Relaxed point defects in Mo2GaC (P63/mmc)

Each is one defect in a periodic cell, named by the atoms that it adds and removes. Nearby atoms may have rearranged, and its site needn't be the most stable one. Unless it was free, the lattice is the bulk crystal's, which may come from another functional.

One C vacancy (C23Ga24Mo48), relaxed in r2SCAN:
95
Lattice="-9.1691 -5.2938 0 9.1691 -5.2938 0 0 0 13.0896" pbc="T T T"
C -1.519 -7.957 0
C 1.519 -7.957 0
C -6.131 -5.294 0
C -3.056 -5.294 0
C 0 -5.294 0
C 3.056 -5.294 0
C 6.131 -5.294 0
C -4.585 -2.647 0
C -1.519 -2.631 0
C 1.519 -2.631 0
C 4.585 -2.647 0
Mo -7.709 -4.451 1.128
Mo 7.709 -4.451 1.128
Mo 0 -1.685 1.128
Mo 0 -7.077 1.151
Mo -3.06 -7.049 1.17
Mo 3.06 -7.049 1.17
Mo -4.575 -4.413 1.17
Mo -1.534 -4.419 1.17
Mo 1.534 -4.419 1.17
Mo 4.575 -4.413 1.17
Mo -3.04 -1.755 1.151
Mo 3.04 -1.755 1.151
Ga 0 -8.838 3.278
Ga -4.595 -6.182 3.267
Ga -1.518 -6.182 3.267
Ga 1.518 -6.182 3.267
Ga 4.595 -6.182 3.267
Ga -6.156 -3.554 3.251
Ga 6.156 -3.554 3.251
Ga -3.057 -3.517 3.267
Ga 0 -3.479 3.251
Ga 3.057 -3.517 3.267
Ga -1.515 -0.875 3.278
Ga 1.515 -0.875 3.278
Mo -3.056 -7.056 5.373
Mo 0 -7.056 5.383
Mo 3.056 -7.056 5.373
Mo -7.641 -4.412 5.381
Mo -4.583 -4.413 5.373
Mo -1.53 -4.412 5.373
Mo 1.53 -4.412 5.373
Mo 4.583 -4.413 5.373
Mo 7.641 -4.412 5.381
Mo -3.059 -1.766 5.383
Mo 0 -1.764 5.381
Mo 3.059 -1.766 5.383
C -1.53 -7.937 6.545
C 1.53 -7.937 6.545
C -6.109 -5.294 6.545
C -3.056 -5.294 6.545
C 0 -5.294 6.545
C 3.056 -5.294 6.545
C 6.109 -5.294 6.545
C -1.53 -2.65 6.545
C 1.53 -2.65 6.545
C -4.585 -2.647 6.545
C 4.585 -2.647 6.545
C 0 0 6.545
Mo 0 -8.823 7.709
Mo -4.583 -6.174 7.716
Mo -1.53 -6.176 7.716
Mo 1.53 -6.176 7.716
Mo 4.583 -6.174 7.716
Mo -6.11 -3.528 7.707
Mo -3.056 -3.531 7.716
Mo 0 -3.532 7.707
Mo 3.056 -3.531 7.716
Mo 6.11 -3.528 7.707
Mo -1.528 -0.882 7.709
Mo 1.528 -0.882 7.709
Ga -3.057 -7.07 9.823
Ga 0 -7.109 9.838
Ga 3.057 -7.07 9.823
Ga -7.654 -4.419 9.812
Ga -4.595 -4.405 9.823
Ga -1.518 -4.406 9.823
Ga 1.518 -4.406 9.823
Ga 4.595 -4.405 9.823
Ga 7.654 -4.419 9.812
Ga -3.013 -1.739 9.838
Ga 0 -1.749 9.812
Ga 3.013 -1.739 9.838
Mo -4.575 -6.175 11.92
Mo -1.534 -6.168 11.92
Mo 1.534 -6.168 11.92
Mo 4.575 -6.175 11.92
Mo -6.129 -3.539 11.939
Mo -3.06 -3.538 11.92
Mo 0 -3.51 11.939
Mo 3.06 -3.538 11.92
Mo 6.129 -3.539 11.939
Mo 0 -8.902 11.962
Mo -1.46 -0.843 11.962
Mo 1.46 -0.843 11.962
